Relaxed crystal structures

Ga2S3 (I41md), no spin, relaxed in r2SCAN:
{"group": "I4_1md", "cell": {"a": 6.783, "c": 10.65}, "sites": [["Ga", "8b", 0, 0.2332, 0], ["S", "4a", 0, 0, 0.6288], ["S", "8b", 0, 0.2515, 0.2146]]}

CuGa5Te8 (P-42m), relaxed in r2SCAN:
{"group": "P-42m", "cell": {"a": 5.94, "c": 12.063}, "sites": [["Cu", "1a", 0, 0, 0], ["Ga", "1b", 0.5, 0.5, 0.5], ["Ga", "4m", 0, 0.5, 0.2437], ["Te", "4n", 0.2333, 0.2333, 0.3829], ["Te", "4n", 0.2587, 0.2587, 0.8855]]}
